Relaxed point defects in CdGa2SnAs4 (I-42m)

Each is one defect in a periodic cell, named by the atoms that it adds and removes. Nearby atoms may have rearranged, and its site needn't be the most stable one. Unless it was free, the lattice is the bulk crystal's, which may come from another functional.

Ru in place of one Ga atom (As24Cd6Ga11RuSn6, charge +1), relaxed in HSE06:
48
Lattice="2.9262 -8.7786 -5.8661 2.9262 8.7786 -5.8661 8.7786 -2.9262 5.8661" pbc="T T T"
Cd 5.843 0.009 -11.71
Ga 5.866 -2.931 -8.783
Ga 8.778 -0.008 -8.75
Ru 5.866 2.914 -8.783
As 4.464 1.515 -7.505
As 4.413 -4.415 -7.437
As 7.302 -1.452 -7.418
Sn 5.863 -5.849 -5.857
Cd 2.954 -2.964 -5.851
Cd 8.783 -2.947 -5.873
Sn 5.847 0.003 -5.857
Cd 8.776 2.878 -5.861
Sn 11.724 -0.013 -5.846
Sn 5.843 5.842 -5.836
As 7.34 -4.418 -4.269
As 13.181 -4.407 -4.274
As 4.392 -1.474 -4.276
As 10.24 -1.468 -4.287
As 7.312 1.436 -4.277
As 4.392 4.379 -4.272
As 4.351 -7.243 -4.205
Ga 11.709 -2.933 -2.956
Ga 8.82 -5.867 -2.927
Ga 5.863 -2.96 -2.948
Ga 2.943 -0.005 -2.922
Ga 8.766 -0.031 -2.926
Ga 5.864 2.917 -2.928
Ga 11.709 2.931 -2.885
Ga 8.784 5.854 -2.921
As 10.248 -10.233 -1.575
As 7.358 -7.328 -1.572
As 4.311 -4.44 -1.619
As 7.31 -1.506 -1.56
As 4.383 1.468 -1.563
As 10.217 1.461 -1.578
As 7.334 4.374 -1.579
As 10.268 -4.392 -1.547
As 1.489 -1.465 -1.546
Sn 8.787 -2.943 0.007
Cd 5.864 0.004 0.003
Cd 11.706 0.028 -0.004
Sn 8.785 2.928 0.003
As 7.313 -4.408 1.572
As 4.384 -1.457 1.578
As 10.272 -1.488 1.566
As 7.341 1.456 1.579
As 10.302 -7.391 1.685
Ga 8.809 -0.01 2.921

Ru in place of one Ga atom (As24Cd6Ga11RuSn6, atomic moments summing to 0.8 μB), relaxed in HSE06:
48
Lattice="2.9262 -8.7786 -5.8661 2.9262 8.7786 -5.8661 8.7786 -2.9262 5.8661" pbc="T T T"
Cd 5.847 0.016 -11.706
Ga 5.862 -2.951 -8.822
Ga 8.742 0.011 -8.78
Ru 5.865 2.916 -8.668
As 4.377 1.412 -7.564
As 4.415 -4.417 -7.449
As 7.287 -1.466 -7.449
Cd 8.777 -2.952 -5.904
Sn 5.81 -0.006 -5.906
Sn 5.832 -5.864 -5.834
Cd 2.945 -2.973 -5.847
Sn 11.742 0.002 -5.824
As 7.333 -4.408 -4.289
As 13.159 -4.421 -4.299
As 4.397 -1.465 -4.286
As 10.237 -1.487 -4.313
As 7.301 1.439 -4.33
As 4.401 4.382 -4.334
As 4.293 -7.227 -4.198
Ga 11.646 -3.004 -2.951
Ga 5.919 -2.887 -2.953
Ga 8.795 0.002 -2.971
Ga 5.854 2.915 -2.971
Ga 8.768 -5.888 -2.93
Ga 2.947 0.006 -2.929
As 4.396 -4.337 -1.674
As 10.238 -10.233 -1.573
As 7.333 -7.359 -1.56
As 1.486 -1.452 -1.558
As 7.362 -1.448 -1.575
As 4.379 1.489 -1.57
As 10.238 1.481 -1.607
As 7.329 4.366 -1.611
As 10.214 -4.441 -1.547
Cd 11.723 -0.005 -0.063
Cd 5.83 -5.853 -0.04
Sn 2.958 -2.92 -0.018
Sn 8.788 -2.93 -0.001
Cd 5.857 0.006 -0.012
Sn 8.778 2.916 -0.026
As 7.317 -4.402 1.56
As 10.274 -1.469 1.558
As 4.374 -1.442 1.576
As 7.33 1.46 1.573
As 10.353 -7.409 1.685
Ga 8.821 -5.852 2.94
Ga 5.859 -2.917 2.928
Ga 8.796 -0.01 2.92

Ru in place of one Ga atom (As24Cd6Ga11RuSn6, charge -1), relaxed in HSE06:
48
Lattice="2.9262 -8.7786 -5.8661 2.9262 8.7786 -5.8661 8.7786 -2.9262 5.8661" pbc="T T T"
Cd 5.854 0.042 -11.678
Ga 5.854 -2.962 -8.842
Ga 8.703 0.043 -8.79
Ru 5.862 2.934 -8.49
As 4.312 1.355 -7.63
As 7.273 -1.478 -7.46
As 4.421 -4.416 -7.438
Cd 8.764 -2.952 -5.908
Sn 5.773 0.001 -5.943
Sn 5.789 -5.89 -5.786
Cd 2.937 -3.002 -5.811
Sn 11.756 0.022 -5.785
As 7.285 1.448 -4.358
As 4.414 4.391 -4.37
As 7.316 -4.402 -4.288
As 13.137 -4.43 -4.31
As 10.236 -1.499 -4.317
As 4.407 -1.45 -4.285
As 4.205 -7.189 -4.124
Ga 8.823 0.033 -2.999
Ga 5.844 2.92 -2.983
Ga 8.72 -5.901 -2.916
Ga 11.59 -3.072 -2.934
Ga 5.975 -2.809 -2.943
Ga 2.954 0.021 -2.922
As 4.469 -4.26 -1.721
As 10.23 -10.225 -1.561
As 7.408 -1.382 -1.567
As 4.375 1.508 -1.554
As 10.257 1.498 -1.621
As 7.323 4.369 -1.618
As 7.31 -7.374 -1.531
As 10.175 -4.493 -1.521
As 1.483 -1.424 -1.547
Cd 5.809 -5.807 -0.062
Sn 2.996 -2.906 -0.05
Cd 11.745 -0.03 -0.1
Sn 8.788 -2.921 -0.002
Cd 5.848 0.011 -0.004
Sn 8.77 2.904 -0.039
As 7.326 -4.394 1.567
As 10.274 -1.457 1.556
As 4.355 -1.426 1.59
As 7.321 1.467 1.585
As 10.411 -7.452 1.74
Ga 8.864 -5.855 2.919
Ga 5.859 -2.902 2.927
Ga 8.794 -0.005 2.933

Ru in place of one Ga atom (As24Cd6Ga11RuSn6, charge +3), loosely relaxed in HSE06:
48
Lattice="2.9262 -8.7786 -5.8661 2.9262 8.7786 -5.8661 8.7786 -2.9262 5.8661" pbc="T T T"
Ga 5.837 -2.931 -8.777
Ga 8.805 -0.013 -8.77
As 4.541 1.484 -7.609
As 4.409 -4.422 -7.441
As 7.281 -1.426 -7.444
Cd 2.949 -2.935 -5.888
Cd 8.81 -2.944 -5.888
Cd 14.601 -2.928 -5.862
Cd 2.943 2.926 -5.897
Cd 8.758 2.901 -5.882
Sn 5.847 -5.829 -5.832
Sn 5.865 -0.012 -5.781
Sn 5.812 5.857 -5.796
As 7.345 -4.387 -4.29
As 13.176 -4.398 -4.274
As 4.357 -1.48 -4.272
As 10.216 -1.435 -4.302
As 7.297 1.487 -4.256
As 4.358 4.362 -4.273
As 4.338 -7.272 -4.203
Ru 2.942 -5.849 -2.961
Ga 5.89 -2.94 -2.952
Ga 11.665 -2.93 -2.996
Ga 8.827 -5.842 -2.939
Ga 2.918 0.009 -2.911
Ga 8.74 -0.009 -2.932
Ga 5.819 2.932 -2.902
Ga 11.696 2.935 -2.926
As 4.24 -4.384 -1.7
As 10.244 -10.221 -1.6
As 7.353 -7.306 -1.604
As 10.253 -4.366 -1.564
As 1.476 -1.488 -1.582
As 7.296 -1.48 -1.563
As 4.352 1.468 -1.552
As 10.225 1.451 -1.601
As 7.346 4.36 -1.597
Sn 8.791 -8.776 0.01
Sn 8.775 -2.922 -0.001
Cd 5.845 0.015 0.006
Sn 8.792 2.911 0.02
As 7.306 -4.399 1.543
As 10.275 -1.476 1.541
As 4.399 -1.464 1.574
As 7.325 1.451 1.571
As 10.308 -7.365 1.655
Ga 5.868 -2.939 2.93
Ga 8.81 0 2.916

Ru in place of one Ga atom (As24Cd6Ga11RuSn6, charge -3, atomic moments summing to 1.5 μB), relaxed in HSE06:
48
Lattice="2.9262 -8.7786 -5.8661 2.9262 8.7786 -5.8661 8.7786 -2.9262 5.8661" pbc="T T T"
Ga 5.865 -2.96 -8.815
Ru 5.854 2.944 -8.547
As 7.282 -1.45 -7.458
As 4.339 1.416 -7.535
As 4.424 -4.434 -7.431
Cd 2.953 -8.764 -5.864
Cd 8.756 -2.932 -5.884
Sn 5.754 -0.003 -5.924
Cd 2.953 2.906 -5.922
Sn 5.771 -5.984 -5.801
As 7.33 1.419 -4.363
As 4.434 4.405 -4.35
As 7.27 -4.41 -4.318
As 13.159 -4.419 -4.299
As 4.407 -1.505 -4.281
As 10.271 -1.476 -4.32
As 4.148 -7.228 -4.159
Ga 5.735 -8.72 -3.025
Ga 8.842 0.02 -2.978
Ga 5.89 2.91 -3.015
Ga 8.686 -5.881 -2.931
Ga 11.653 -3.001 -2.898
Ga 5.9 -2.903 -2.89
Ga 2.976 -0.015 -2.927
As 7.256 -7.378 -1.602
As 10.172 -4.459 -1.563
As 4.449 -4.354 -1.615
As 1.502 -1.465 -1.564
As 7.398 -1.42 -1.587
As 4.415 1.512 -1.61
As 10.278 1.52 -1.617
As 7.329 4.378 -1.609
As 10.207 -10.187 -1.523
Cd 11.667 -5.925 0.03
Cd 5.87 -5.82 -0.032
Sn 3.035 -2.913 -0.045
Sn 8.787 -2.922 0.009
Cd 5.85 0.001 -0.021
Sn 8.784 2.912 -0.027
Sn 8.803 -8.648 0.068
As 7.314 -4.36 1.603
As 10.266 -1.463 1.589
As 4.369 -1.418 1.61
As 7.311 1.474 1.581
As 10.386 -7.415 1.724
Ga 8.879 -5.846 2.85
Ga 5.862 -2.864 2.945
Ga 8.776 -0.008 2.95

Ru in place of one Ga atom (As24Cd6Ga11RuSn6, charge -2, atomic moments summing to 2.3 μB), relaxed in HSE06:
48
Lattice="2.9262 -8.7786 -5.8661 2.9262 8.7786 -5.8661 8.7786 -2.9262 5.8661" pbc="T T T"
Ga 5.866 -2.934 -8.8
Ru 5.846 2.929 -8.795
As 4.408 1.484 -7.488
As 4.417 -4.419 -7.432
As 7.286 -1.429 -7.444
Cd 8.759 -2.918 -5.88
Sn 5.768 0.003 -5.886
Cd 2.938 2.905 -5.891
Sn 5.833 -5.924 -5.846
As 4.326 -7.292 -4.262
As 7.299 -4.403 -4.303
As 13.159 -4.395 -4.279
As 4.407 -1.505 -4.265
As 10.257 -1.459 -4.312
As 7.318 1.427 -4.326
As 4.409 4.401 -4.318
Ga 5.807 -8.758 -2.994
Ga 8.803 0.004 -2.951
Ga 5.879 2.921 -2.984
Ga 8.739 -5.864 -2.931
Ga 5.846 -2.972 -2.872
Ga 11.703 -2.914 -2.894
Ga 2.951 -0.031 -2.923
As 7.285 -7.348 -1.598
As 4.363 -4.436 -1.595
As 10.214 -4.397 -1.582
As 1.489 -1.495 -1.564
As 7.352 -1.471 -1.587
As 4.406 1.488 -1.604
As 10.246 1.497 -1.585
As 7.327 4.381 -1.587
As 10.224 -10.202 -1.533
Sn 8.784 -8.692 0.026
Cd 11.681 -5.878 0.011
Cd 5.861 -5.833 -0.007
Sn 3.004 -2.938 -0.019
Sn 8.784 -2.925 0.009
Cd 0.026 -0.006 -0.002
Cd 5.857 -0.007 -0.016
Sn 8.784 2.928 -0.003
As 10.267 -7.33 1.631
As 7.304 -4.359 1.596
As 4.388 -1.45 1.598
As 10.256 -1.475 1.596
As 7.316 1.468 1.58
Ga 8.807 -5.84 2.886
Ga 8.781 -0.006 2.945
Ga 5.861 -2.883 2.953

Ta in place of one Sn atom (As24Cd6Ga12Sn5Ta, charge +1), loosely relaxed in r2SCAN+rVV10:
48
Lattice="2.9262 -8.7786 -5.8661 2.9262 8.7786 -5.8661 8.7786 -2.9262 5.8661" pbc="T T T"
Ga 5.835 -2.968 -8.797
As 4.378 -4.41 -7.435
As 7.244 -1.405 -7.421
As 4.494 1.386 -7.432
Sn 5.853 -5.86 -5.87
Cd 2.971 -2.874 -5.872
Cd 14.623 -2.927 -5.861
Ta 5.863 -0.002 -5.872
Cd 2.957 2.868 -5.867
Cd 8.729 2.874 -5.856
Sn 5.839 5.86 -5.871
Cd 8.767 -2.884 -5.849
As 4.397 -7.321 -4.284
As 7.325 -4.399 -4.298
As 13.172 -4.406 -4.278
As 4.484 -1.351 -4.315
As 10.286 -1.443 -4.296
As 7.225 1.353 -4.288
As 4.385 4.381 -4.298
Ga 2.96 -5.814 -2.963
Ga 5.878 -8.771 -2.94
Ga 8.78 -5.855 -2.933
Ga 5.877 -2.949 -2.938
Ga 11.692 -2.942 -2.939
Ga 2.88 0.022 -2.931
Ga 8.819 -0.031 -2.905
Ga 5.83 2.943 -2.91
Ga 8.769 5.847 -2.929
As 10.245 -10.248 -1.588
As 7.323 -7.313 -1.567
As 4.391 -4.368 -1.571
As 10.228 -4.385 -1.573
As 1.459 -1.464 -1.586
As 7.307 -1.469 -1.578
As 10.259 1.448 -1.565
As 4.373 1.453 -1.584
As 7.3 4.393 -1.568
Sn 8.818 -8.758 -0.019
Sn 8.734 -2.961 -0.004
Cd 5.841 -0.005 0.001
Sn 8.774 2.916 0.009
As 10.269 -7.281 1.574
As 7.272 -4.426 1.589
As 4.378 -1.477 1.585
As 10.205 -1.48 1.553
As 7.306 1.458 1.579
Ga 8.778 -5.858 2.928
Ga 8.772 -0.006 2.92

Ta in place of one Sn atom (As24Cd6Ga12Sn5Ta, charge -1, atomic moments summing to 1.3 μB), loosely relaxed in r2SCAN+rVV10:
48
Lattice="2.9262 -8.7786 -5.8661 2.9262 8.7786 -5.8661 8.7786 -2.9262 5.8661" pbc="T T T"
Ga 5.886 -2.931 -8.808
Ga 8.783 -0.027 -8.809
As 4.39 -4.387 -7.452
As 7.248 -1.395 -7.441
As 4.466 1.4 -7.443
Sn 5.845 -5.847 -5.871
Cd 2.987 -2.852 -5.864
Cd 8.72 -2.857 -5.876
Ta 5.858 0 -5.862
Cd 2.977 2.839 -5.875
Sn 5.847 5.828 -5.873
Cd 14.611 -2.931 -5.837
Cd 8.723 2.843 -5.827
As 4.402 -7.311 -4.287
As 7.308 -4.387 -4.287
As 13.145 -4.415 -4.274
As 4.465 -1.384 -4.274
As 10.243 -1.433 -4.306
As 7.24 1.378 -4.25
As 4.394 4.359 -4.292
Ga 11.706 -2.885 -2.95
Ga 2.91 -5.846 -2.948
Ga 8.785 -5.848 -2.946
Ga 5.831 -2.938 -2.929
Ga 2.918 -0.023 -2.923
Ga 8.796 0.016 -2.917
Ga 5.87 2.935 -2.921
Ga 11.71 2.913 -2.932
Ga 8.766 5.842 -2.931
As 10.241 -10.239 -1.582
As 7.317 -7.311 -1.595
As 4.393 -4.411 -1.565
As 10.244 -4.376 -1.593
As 1.452 -1.471 -1.56
As 7.336 -1.491 -1.585
As 4.372 1.475 -1.577
As 10.28 1.434 -1.548
As 7.286 4.416 -1.549
Sn 8.789 -8.753 -0.017
Sn 8.758 -2.961 0.007
Cd 5.856 -0.013 -0.032
Sn 8.782 2.924 -0.018
As 10.266 -7.279 1.551
As 7.283 -4.427 1.592
As 4.391 -1.479 1.563
As 10.226 -1.494 1.584
As 7.312 1.455 1.562
Ga 8.782 -0.001 2.921

Ta in place of one Sn atom (As24Cd6Ga12Sn5Ta, atomic moments summing to 0.7 μB), loosely relaxed in r2SCAN+rVV10:
48
Lattice="2.9262 -8.7786 -5.8661 2.9262 8.7786 -5.8661 8.7786 -2.9262 5.8661" pbc="T T T"
Ga 5.851 -2.958 -8.799
As 4.479 1.374 -7.454
As 4.379 -4.403 -7.438
As 7.239 -1.402 -7.444
Sn 5.846 -5.857 -5.864
Cd 8.734 -2.87 -5.858
Cd 2.992 -2.849 -5.864
Ta 5.856 -0.01 -5.869
Cd 2.972 2.831 -5.862
Sn 5.835 5.837 -5.867
Cd 14.614 -2.932 -5.846
Cd 8.702 2.832 -5.834
As 4.395 -7.319 -4.282
As 7.312 -4.395 -4.286
As 13.153 -4.414 -4.274
As 4.483 -1.368 -4.266
As 10.262 -1.442 -4.303
As 4.381 4.364 -4.292
As 7.219 1.337 -4.248
Ga 2.926 -5.833 -2.951
Ga 5.865 -8.797 -2.941
Ga 8.776 -5.854 -2.931
Ga 5.847 -2.952 -2.918
Ga 11.691 -2.918 -2.944
Ga 2.9 -0.017 -2.92
Ga 8.804 -0.019 -2.901
Ga 5.847 2.929 -2.913
Ga 11.704 2.905 -2.93
Ga 8.763 5.834 -2.927
As 10.239 -10.251 -1.585
As 7.312 -7.319 -1.577
As 4.384 -4.403 -1.557
As 10.234 -4.383 -1.579
As 1.446 -1.476 -1.566
As 7.32 -1.49 -1.569
As 4.365 1.46 -1.575
As 7.289 4.396 -1.551
As 10.27 1.427 -1.545
Sn 8.803 -8.758 -0.018
Sn 8.739 -2.975 0.008
Cd 5.844 -0.013 -0.015
Sn 8.775 2.91 0.005
As 10.273 -7.277 1.558
As 7.266 -4.447 1.59
As 4.382 -1.485 1.573
As 10.211 -1.502 1.576
As 7.302 1.451 1.578
Ga 8.775 -0.01 2.923

Ta in place of one Sn atom (As24Cd6Ga12Sn5Ta, charge +1), loosely relaxed in HSE06:
48
Lattice="2.9262 -8.7786 -5.8661 2.9262 8.7786 -5.8661 8.7786 -2.9262 5.8661" pbc="T T T"
Ga 5.838 -2.968 -8.797
As 4.386 -4.421 -7.438
As 7.226 -1.387 -7.413
As 4.506 1.365 -7.426
Sn 5.851 -5.859 -5.866
Cd 2.975 -2.875 -5.88
Cd 8.761 -2.884 -5.856
Ta 5.868 0.002 -5.877
Cd 2.957 2.865 -5.872
Cd 8.727 2.868 -5.862
As 4.393 -7.319 -4.283
As 7.326 -4.402 -4.3
As 13.176 -4.407 -4.28
As 10.28 -1.449 -4.303
As 4.497 -1.342 -4.321
As 7.213 1.342 -4.294
As 4.383 4.383 -4.307
Ga 5.873 -8.768 -2.935
Ga 8.783 -5.855 -2.93
Ga 2.965 -5.814 -2.949
Ga 5.879 -2.951 -2.937
Ga 11.693 -2.946 -2.944
Ga 2.886 0.019 -2.927
Ga 8.822 -0.031 -2.91
Ga 5.828 2.948 -2.915
Ga 8.766 5.85 -2.926
As 10.232 -10.237 -1.577
As 7.329 -7.323 -1.564
As 4.387 -4.36 -1.558
As 10.222 -4.373 -1.569
As 1.461 -1.479 -1.586
As 7.316 -1.477 -1.582
As 4.37 1.464 -1.583
As 10.25 1.456 -1.56
As 7.305 4.385 -1.564
Sn 8.813 -8.754 -0.007
Sn 8.736 -2.955 0.004
Sn 2.917 -2.912 0.001
Cd 5.841 -0.009 -0.005
Sn 8.775 2.92 0.01
Cd 11.699 5.851 -0.001
As 10.279 -7.287 1.573
As 7.266 -4.422 1.582
As 4.377 -1.472 1.585
As 10.212 -1.481 1.559
As 7.306 1.461 1.572
Ga 8.773 -5.861 2.919
Ga 8.767 -0.007 2.92

Ta in place of one Sn atom (As24Cd6Ga12Sn5Ta, atomic moments summing to 0.7 μB), relaxed in HSE06:
48
Lattice="2.9262 -8.7786 -5.8661 2.9262 8.7786 -5.8661 8.7786 -2.9262 5.8661" pbc="T T T"
Ga 5.861 -2.955 -8.802
Ga 8.787 -0.021 -8.809
As 4.49 1.357 -7.454
As 4.392 -4.41 -7.442
As 7.222 -1.383 -7.441
Sn 5.845 -5.854 -5.858
Cd 2.997 -2.851 -5.869
Cd 8.726 -2.866 -5.867
Cd 14.616 -2.935 -5.851
Ta 5.856 -0.006 -5.869
Cd 2.974 2.826 -5.871
Sn 5.836 5.839 -5.859
Cd 8.7 2.826 -5.837
As 4.392 -7.318 -4.281
As 7.315 -4.395 -4.286
As 13.154 -4.417 -4.275
As 4.491 -1.36 -4.272
As 10.254 -1.446 -4.307
As 4.382 4.357 -4.299
As 7.211 1.33 -4.248
Ga 8.778 -5.856 -2.927
Ga 2.925 -5.835 -2.942
Ga 5.841 -2.953 -2.921
Ga 11.69 -2.92 -2.948
Ga 2.904 -0.022 -2.917
Ga 8.806 -0.016 -2.903
Ga 5.851 2.93 -2.912
Ga 11.701 2.903 -2.939
Ga 8.761 5.84 -2.925
As 10.227 -10.24 -1.573
As 7.315 -7.333 -1.576
As 10.228 -4.373 -1.574
As 1.449 -1.491 -1.564
As 7.327 -1.501 -1.575
As 4.359 1.469 -1.573
As 4.376 -4.398 -1.546
As 10.263 1.437 -1.54
As 7.296 4.392 -1.545
Sn 8.798 -8.755 -0.007
Sn 8.744 -2.967 0.016
Cd 5.846 -0.014 -0.021
Sn 8.775 2.913 0.006
As 10.279 -7.281 1.554
As 7.263 -4.44 1.584
As 4.385 -1.482 1.566
As 10.219 -1.5 1.581
As 7.304 1.454 1.574
Ga 8.772 -0.01 2.926

Ta in place of one Sn atom (As24Cd6Ga12Sn5Ta, charge -1, atomic moments summing to 1.3 μB), relaxed in HSE06:
48
Lattice="2.9262 -8.7786 -5.8661 2.9262 8.7786 -5.8661 8.7786 -2.9262 5.8661" pbc="T T T"
Ga 5.893 -2.933 -8.808
Ga 8.777 -0.034 -8.816
Ga 5.825 2.931 -8.803
As 4.403 -4.395 -7.45
As 7.229 -1.377 -7.447
As 4.477 1.378 -7.444
Sn 5.846 -5.846 -5.861
Cd 2.989 -2.855 -5.866
Cd 8.71 -2.856 -5.895
Ta 5.862 0.003 -5.858
Cd 2.98 2.835 -5.89
Sn 5.846 5.828 -5.863
Cd 14.614 -2.933 -5.844
Cd 8.726 2.843 -5.827
As 4.391 -7.307 -4.283
As 7.312 -4.383 -4.287
As 13.149 -4.411 -4.27
As 4.468 -1.383 -4.283
As 10.226 -1.441 -4.314
As 7.244 1.373 -4.257
As 4.391 4.35 -4.299
Ga 11.704 -2.879 -2.951
Ga 8.78 -5.846 -2.934
Ga 5.821 -2.937 -2.93
Ga 2.929 -0.031 -2.921
Ga 8.794 0.019 -2.914
Ga 5.879 2.928 -2.926
Ga 11.708 2.913 -2.939
Ga 8.768 5.847 -2.927
As 10.233 -10.226 -1.573
As 7.315 -7.331 -1.591
As 4.382 -4.408 -1.555
As 10.241 -4.364 -1.589
As 1.458 -1.485 -1.559
As 7.339 -1.501 -1.587
As 4.367 1.486 -1.575
As 10.27 1.45 -1.543
As 7.297 4.404 -1.546
Sn 8.781 -8.756 -0.005
Sn 8.765 -2.951 0.01
Cd 5.859 -0.01 -0.038
Sn 8.784 2.928 -0.01
As 10.268 -7.283 1.544
As 7.288 -4.415 1.584
As 4.399 -1.478 1.554
As 10.238 -1.493 1.586
As 7.312 1.463 1.566
Ga 8.785 0 2.922
